Relaxed crystal structures

Ca3PN (Pnma), relaxed in r2SCAN+rVV10:
{"group": "Pnma", "cell": {"a": 6.674, "b": 9.379, "c": 6.598}, "sites": [["P", "4c", 0.0359, 0.25, 0.4933], ["N", "4a", 0, 0, 0], ["Ca", "4c", 0.483, 0.25, 0.5639], ["Ca", "8d", 0.2092, 0.5337, 0.7089]]}

Mg3PN (Pnma), relaxed in r2SCAN+rVV10:
{"group": "Pnma", "cell": {"a": 5.872, "b": 8.298, "c": 5.882}, "sites": [["P", "4c", 0.0196, 0.25, 0.4977], ["N", "4a", 0, 0, 0], ["Mg", "4c", 0.4883, 0.25, 0.5551], ["Mg", "8d", 0.2178, 0.5285, 0.7179]]}

BaThS3 (Pnma), relaxed in r2SCAN+rVV10:
{"group": "Pnma", "cell": {"a": 7.679, "b": 10.541, "c": 7.312}, "sites": [["Ba", "4c", 0.0677, 0.25, 0.4792], ["Th", "4a", 0, 0, 0], ["S", "4c", 0.4668, 0.25, 0.6051], ["S", "8d", 0.1996, 0.5553, 0.696]]}
